Relaxed structures: R-3m Ge4As2Te7(0001) on P63/mmc K3Sb(10-10)

9 cells of Ge4As2Te7(0001) on 2 of K3Sb(10-10), with [11-20] along [1-210]; the film is strained by −0.6% and −2.9% in the plane and +1.9% along its normal. The learned potential PET-MAD placed the film on the substrate, for up to three pairs of terminations. DFT then relaxed up to 6 Å on each side of the interface, with the rest of the substrate held and the rest of the film rigid, and the same atoms of each slab alone.

The interface (18 As, 36 Ge, 60 K, 20 Sb and 63 Te atoms), relaxed in r2SCAN+rVV10:
197
Lattice="-12.0602 0 0 -6.0301 -10.6928 0 0 0 64" pbc="T T F"
K -9.04 -2.664 7.392
K -3.01 -2.664 7.392
K -12.061 -9.87 9.138
K -6.031 -9.87 9.138
K -12.063 -6.168 9.136
K -6.033 -6.168 9.136
Sb -12.058 -2.67 9.226
Sb -6.028 -2.67 9.226
Sb -15.078 -8.021 10.72
Sb -9.048 -8.021 10.72
K -9.053 -4.459 10.909
K -3.023 -4.459 10.909
K -9.048 -0.891 10.914
K -3.018 -0.891 10.914
K -12.061 -8.022 12.564
K -6.031 -8.022 12.564
K -12.06 -2.68 12.686
K -6.03 -2.68 12.686
K -15.075 -9.805 14.374
K -9.045 -9.805 14.374
K -15.075 -6.234 14.374
K -9.045 -6.234 14.374
Sb -9.045 -2.673 14.374
Sb -3.015 -2.673 14.374
Sb -12.06 -8.02 16.115
Sb -6.03 -8.02 16.115
K -12.06 -4.459 16.115
K -6.03 -4.459 16.115
K -12.06 -0.888 16.115
K -6.03 -0.888 16.115
K -15.075 -8.02 17.855
K -9.045 -8.02 17.855
K -9.045 -2.673 17.855
K -3.015 -2.673 17.855
K -12.06 -9.805 19.596
K -6.03 -9.805 19.596
K -12.06 -6.234 19.596
K -6.03 -6.234 19.596
Sb -12.06 -2.673 19.596
Sb -6.03 -2.673 19.596
Sb -15.075 -8.02 21.337
Sb -9.045 -8.02 21.337
K -9.045 -4.459 21.337
K -3.015 -4.459 21.337
K -9.045 -0.888 21.337
K -3.015 -0.888 21.337
K -12.06 -8.02 23.078
K -6.03 -8.02 23.078
K -12.06 -2.673 23.078
K -6.03 -2.673 23.078
K -15.075 -9.805 24.818
K -9.045 -9.805 24.818
K -15.075 -6.234 24.818
K -9.045 -6.234 24.818
Sb -9.045 -2.673 24.818
Sb -3.015 -2.673 24.818
Sb -12.06 -8.02 26.559
Sb -6.03 -8.02 26.559
K -12.06 -4.459 26.559
K -6.03 -4.459 26.559
K -12.06 -0.888 26.559
K -6.03 -0.888 26.559
K -15.077 -8.019 28.205
K -9.04 -7.996 28.209
K -9.04 -2.673 28.571
K -3.025 -2.667 28.562
K -6.038 -9.913 29.943
K -12.057 -6.173 29.949
K -12.057 -9.851 30.055
K -6.009 -6.199 30.115
Sb -12.067 -2.7 30.271
Sb -6.03 -2.679 30.306
Sb -9.044 -8.051 31.549
Sb -15.063 -8.047 31.545
K -8.914 -4.599 32.389
K -3.084 -4.585 32.373
K -8.821 -0.789 32.413
K -3.238 -0.792 32.413
K -6.022 -8.528 33.184
K -12.053 -7.655 33.208
Te -16.056 -9.914 35.622
Te -8.049 -9.91 35.614
Te -14.124 -6.277 35.603
Te -9.996 -6.264 35.592
Te -6.03 -6.239 35.648
Te -12.061 -2.751 35.568
Te -4.006 -2.752 35.603
Te -8.059 -2.749 35.614
Te -12.064 -9.976 35.653
As -16.152 -7.518 37.2
As -12.12 -7.543 37.205
As -8.074 -7.524 37.179
As -14.091 -3.965 37.151
As -10.122 -3.971 37.161
As -6.085 -3.96 37.237
As -12.103 -0.428 37.157
As -8.1 -0.435 37.231
As -4.065 -0.432 37.221
Te -14.065 -8.724 39.008
Te -10.059 -8.725 39.008
Te -6.032 -8.73 39.017
Te -12.063 -5.178 39.019
Te -8.043 -5.164 39.016
Te -4.025 -5.164 39.014
Te -6.031 -1.599 39.032
Te -10.056 -1.603 39.072
Te -2.005 -1.603 39.069
Ge -16.123 -9.956 40.764
Ge -12.103 -9.956 40.764
Ge -8.083 -9.956 40.764
Ge -14.113 -6.391 40.764
Ge -10.093 -6.391 40.764
Ge -6.073 -6.391 40.764
Ge -12.103 -2.827 40.764
Ge -8.083 -2.827 40.764
Ge -4.063 -2.827 40.764
Te -16.09 -7.584 42.586
Te -12.07 -7.584 42.586
Te -8.05 -7.584 42.586
Te -14.08 -4.019 42.586
Te -10.06 -4.019 42.586
Te -6.04 -4.019 42.586
Te -12.07 -0.455 42.586
Te -8.05 -0.455 42.586
Te -4.03 -0.455 42.586
Ge -14.112 -8.77 44.335
Ge -10.092 -8.77 44.335
Ge -6.072 -8.77 44.335
Ge -12.102 -5.205 44.335
Ge -8.082 -5.205 44.335
Ge -4.062 -5.205 44.335
Ge -10.092 -1.641 44.335
Ge -6.072 -1.641 44.335
Ge -2.052 -1.641 44.335
Te -16.09 -9.964 46.127
Te -12.07 -9.964 46.127
Te -8.05 -9.964 46.127
Te -14.08 -6.4 46.127
Te -10.06 -6.4 46.127
Te -6.04 -6.4 46.127
Te -12.07 -2.835 46.127
Te -8.05 -2.835 46.127
Te -4.03 -2.835 46.127
Ge -16.123 -7.582 47.921
Ge -12.103 -7.582 47.921
Ge -8.083 -7.582 47.921
Ge -14.113 -4.018 47.921
Ge -10.093 -4.018 47.921
Ge -6.073 -4.018 47.921
Ge -12.103 -0.453 47.921
Ge -8.083 -0.453 47.921
Ge -4.063 -0.453 47.921
Te -14.082 -8.78 49.665
Te -10.062 -8.78 49.665
Te -6.042 -8.78 49.665
Te -12.072 -5.215 49.665
Te -8.052 -5.215 49.665
Te -4.032 -5.215 49.665
Te -10.062 -1.651 49.665
Te -6.042 -1.651 49.665
Te -2.022 -1.651 49.665
Ge -16.126 -9.961 51.491
Ge -12.106 -9.961 51.491
Ge -8.086 -9.961 51.491
Ge -14.116 -6.397 51.491
Ge -10.096 -6.397 51.491
Ge -6.076 -6.397 51.491
Ge -12.106 -2.833 51.491
Ge -8.086 -2.833 51.491
Ge -4.066 -2.833 51.491
Te -16.094 -7.613 53.185
Te -12.073 -7.613 53.185
Te -8.053 -7.613 53.185
Te -14.084 -4.049 53.185
Te -10.063 -4.049 53.185
Te -6.044 -4.049 53.185
Te -12.073 -0.484 53.185
Te -8.053 -0.484 53.185
Te -4.033 -0.484 53.185
As -14.121 -8.801 55.045
As -10.101 -8.801 55.045
As -6.081 -8.801 55.045
As -12.111 -5.236 55.045
As -8.091 -5.236 55.045
As -4.071 -5.236 55.045
As -10.101 -1.672 55.045
As -6.08 -1.672 55.045
As -2.061 -1.672 55.045
Te -16.095 -10.019 56.617
Te -12.075 -10.019 56.617
Te -8.054 -10.019 56.617
Te -14.085 -6.455 56.617
Te -10.064 -6.455 56.617
Te -6.044 -6.455 56.617
Te -12.075 -2.891 56.617
Te -8.054 -2.891 56.617
Te -4.034 -2.891 56.617

The strained slab of R-3m Ge4As2Te7(0001) alone (18 As, 36 Ge and 63 Te atoms), relaxed in r2SCAN+rVV10:
117
Lattice="-12.0602 0 0 -6.0301 -10.6928 0 0 0 34.56" pbc="T T F"
Te -16.072 -9.888 6.79
Te -12.052 -9.888 6.79
Te -8.031 -9.888 6.79
Te -14.062 -6.323 6.79
Te -10.041 -6.323 6.79
Te -6.021 -6.324 6.79
Te -12.052 -2.759 6.79
Te -8.031 -2.759 6.79
Te -4.011 -2.759 6.79
As -16.139 -7.54 8.332
As -12.118 -7.54 8.332
As -8.098 -7.54 8.332
As -14.129 -3.976 8.332
As -10.108 -3.976 8.332
As -6.088 -3.976 8.332
As -12.118 -0.412 8.332
As -8.098 -0.412 8.332
As -4.078 -0.412 8.332
Te -14.062 -8.731 10.207
Te -10.042 -8.731 10.207
Te -6.021 -8.731 10.207
Te -12.052 -5.167 10.207
Te -8.031 -5.167 10.207
Te -4.011 -5.167 10.207
Te -10.041 -1.603 10.207
Te -6.021 -1.603 10.207
Te -2.001 -1.603 10.207
Ge -16.12 -9.951 11.918
Ge -12.1 -9.951 11.918
Ge -8.08 -9.951 11.918
Ge -14.11 -6.387 11.918
Ge -10.09 -6.387 11.918
Ge -6.07 -6.387 11.918
Ge -12.1 -2.823 11.918
Ge -8.08 -2.823 11.918
Ge -4.06 -2.823 11.918
Te -16.087 -7.579 13.741
Te -12.067 -7.579 13.741
Te -8.047 -7.579 13.741
Te -14.077 -4.015 13.741
Te -10.057 -4.015 13.741
Te -6.037 -4.015 13.741
Te -12.067 -0.451 13.741
Te -8.047 -0.451 13.741
Te -4.027 -0.451 13.741
Ge -14.108 -8.765 15.489
Ge -10.088 -8.765 15.489
Ge -6.068 -8.765 15.489
Ge -12.098 -5.201 15.489
Ge -8.078 -5.201 15.489
Ge -4.058 -5.201 15.489
Ge -10.088 -1.636 15.489
Ge -6.068 -1.636 15.489
Ge -2.048 -1.636 15.489
Te -16.087 -9.959 17.281
Te -12.067 -9.959 17.281
Te -8.047 -9.959 17.281
Te -14.077 -6.395 17.281
Te -10.057 -6.395 17.281
Te -6.037 -6.395 17.281
Te -12.067 -2.831 17.281
Te -8.047 -2.831 17.281
Te -4.027 -2.831 17.281
Ge -16.12 -7.577 19.075
Ge -12.1 -7.577 19.075
Ge -8.079 -7.577 19.075
Ge -14.11 -4.013 19.075
Ge -10.09 -4.013 19.075
Ge -6.069 -4.013 19.075
Ge -12.1 -0.449 19.075
Ge -8.079 -0.449 19.075
Ge -4.059 -0.449 19.075
Te -14.079 -8.775 20.82
Te -10.059 -8.775 20.82
Te -6.038 -8.775 20.82
Te -12.069 -5.211 20.82
Te -8.049 -5.211 20.82
Te -4.029 -5.211 20.82
Te -10.059 -1.647 20.82
Te -6.038 -1.647 20.82
Te -2.018 -1.647 20.82
Ge -16.122 -9.957 22.645
Ge -12.102 -9.957 22.645
Ge -8.082 -9.957 22.645
Ge -14.112 -6.392 22.645
Ge -10.092 -6.392 22.645
Ge -6.072 -6.392 22.645
Ge -12.102 -2.828 22.645
Ge -8.082 -2.828 22.645
Ge -4.062 -2.828 22.645
Te -16.09 -7.608 24.339
Te -12.07 -7.608 24.339
Te -8.05 -7.608 24.339
Te -14.08 -4.044 24.339
Te -10.06 -4.044 24.339
Te -6.04 -4.044 24.339
Te -12.07 -0.48 24.339
Te -8.05 -0.48 24.339
Te -4.03 -0.48 24.339
As -14.117 -8.796 26.2
As -10.097 -8.796 26.2
As -6.077 -8.796 26.2
As -12.107 -5.232 26.2
As -8.087 -5.232 26.2
As -4.067 -5.232 26.2
As -10.097 -1.668 26.2
As -6.077 -1.668 26.2
As -2.057 -1.668 26.2
Te -16.091 -10.014 27.772
Te -12.071 -10.014 27.772
Te -8.051 -10.014 27.772
Te -14.081 -6.45 27.772
Te -10.061 -6.45 27.772
Te -6.041 -6.45 27.772
Te -12.071 -2.886 27.772
Te -8.051 -2.886 27.772
Te -4.031 -2.886 27.772
